Relaxed surfaces of AlZnNiCu (F-43m)

Miller indices refer to the conventional cell with roughly a = 5.8 Å. A slab's termination, or an adsorbate's site, needn't be the most stable one. Unless it was free, the lattice is the bulk crystal's, which may come from another functional.

A (110) slab (4 Al, 4 Cu, 4 Ni and 4 Zn atoms), relaxed in RPBE:
16
Lattice="4.1854 0 0 0 5.919 0 0 0 20.4181" pbc="T T F"
Al 0 0.048 7.002
Zn 0 2.931 6.957
Cu 2.093 4.493 7.08
Ni 2.093 1.43 7.209
Al 2.093 2.967 9.127
Cu 0 1.459 9.163
Ni 0 4.448 9.167
Zn 2.093 5.9 9.21
Zn 0 2.941 11.208
Al 0 0.007 11.291
Ni 2.093 1.489 11.251
Cu 2.093 4.419 11.255
Ni 0 4.389 13.209
Cu 0 1.533 13.338
Al 2.093 3.007 13.417
Zn 2.093 5.891 13.461

A (110) slab with H added as an adsorbate (8 Al, 8 Cu, 1 H, 8 Ni and 8 Zn atoms), relaxed in RPBE with the first 16 atoms held:
33
Lattice="4.1854 5.919 0 -4.1854 5.919 0 0 0 20.4181" pbc="T T F"
Zn 0 2.931 5.707
Zn 0 8.85 5.707
Al 0 0.048 5.752
Cu -2.093 4.493 5.83
Cu 2.093 4.493 5.83
Al 0 5.967 5.752
Ni -2.093 7.349 5.959
Ni 2.093 7.349 5.959
Cu 0 1.459 7.913
Al -2.093 2.967 7.877
Al 2.093 2.967 7.877
Ni 0 4.448 7.917
Cu 0 7.378 7.913
Ni 0 10.367 7.917
Zn -2.093 5.9 7.96
Zn 2.093 5.9 7.96
Zn 0.008 2.964 9.995
Cu -2.09 4.42 10.015
Cu 2.106 4.423 10.016
Al 0.006 5.918 9.987
Ni -2.093 7.384 10.036
Ni 2.109 7.387 10.022
Zn 0.008 8.825 9.971
Al -4.182 5.923 10.063
Ni 0.011 4.514 12.022
Ni 0.003 10.223 11.974
Cu 0 1.582 12.124
Cu 0.004 7.385 12.138
Al -2.074 3.015 12.175
Al 2.088 3.001 12.172
Zn -2.184 5.875 12.207
Zn 2.194 5.876 12.226
H 0.265 5.827 12.992

A (110) slab with H added as an adsorbate (8 Al, 8 Cu, 1 H, 8 Ni and 8 Zn atoms), relaxed in RPBE with the first 16 atoms held:
33
Lattice="4.1854 5.919 0 -4.1854 5.919 0 0 0 20.4181" pbc="T T F"
Zn 0 2.931 5.707
Zn 0 8.85 5.707
Al 0 0.048 5.752
Cu -2.093 4.493 5.83
Cu 2.093 4.493 5.83
Al 0 5.967 5.752
Ni -2.093 7.349 5.959
Ni 2.093 7.349 5.959
Cu 0 1.459 7.913
Al -2.093 2.967 7.877
Al 2.093 2.967 7.877
Ni 0 4.448 7.917
Cu 0 7.378 7.913
Ni 0 10.367 7.917
Zn -2.093 5.9 7.96
Zn 2.093 5.9 7.96
Zn 0 8.872 9.938
Zn 0 2.94 9.966
Cu -2.069 4.42 10.032
Cu 2.069 4.42 10.032
Al 0 5.932 10.049
Ni -2.091 7.402 10.034
Ni 2.091 7.402 10.034
Al 0 11.822 10.011
Ni 0 4.356 12.032
Ni 0 10.31 11.953
Cu 0 1.459 12.063
Cu 0 7.506 12.083
Al -2.086 3.012 12.184
Al 2.086 3.012 12.184
Zn -2.084 5.888 12.223
Zn 2.084 5.888 12.223
H 0 4.372 13.53
